Relaxed structures from a DFT study of gaseous SiI(NMe2); name: (dimethylamido)iodosilicon

They can include metastable forms and fragments. An ion may have rearranged or come apart. Learned potentials proposed many of the starting structures.

The neutral form of SiI(NMe2) (2 C, 6 H, 1 I, 1 N and 1 Si atoms, singlet), relaxed in ωB97X-D3(BJ):
11
pbc="F F F"
Si 0.934 1.623 -0.832
I 3.31 1.039 -0.387
C 0.503 -0.907 0.514
N 0.082 0.308 -0.163
C -1.374 0.388 -0.279
H 1.586 -0.948 0.592
H 0.153 -1.787 -0.038
H 0.073 -0.946 1.521
H -1.841 0.378 0.712
H -1.665 1.31 -0.788
H -1.761 -0.461 -0.853

The cation of SiI(NMe2) (2 C, 6 H, 1 I, 1 N and 1 Si atoms, charge +1, doublet), relaxed in ωB97X-D3(BJ):
11
pbc="F F F"
Si 1.061 1.438 -0.722
I 3.396 1.315 -0.53
C 0.478 -0.959 0.545
N 0.056 0.271 -0.144
C -1.405 0.41 -0.297
H 1.563 -1.001 0.627
H 0.126 -1.824 -0.021
H 0.04 -0.976 1.545
H -1.873 0.416 0.688
H -1.652 1.34 -0.813
H -1.789 -0.431 -0.879

The anion of SiI(NMe2) (2 C, 6 H, 1 I, 1 N and 1 Si atoms, charge -1, doublet), relaxed in ωB97X-D3(BJ):
11
pbc="F F F"
Si 0.828 -1.939 -0.282
I 1.723 -1.416 2.248
C -1.26 -0.165 0.214
N -0.034 -0.406 -0.516
C 0.725 0.814 -0.687
H -1.816 -1.1 0.322
H -1.898 0.561 -0.315
H -1.065 0.228 1.226
H 0.141 1.566 -1.241
H 1.017 1.255 0.28
H 1.639 0.605 -1.247
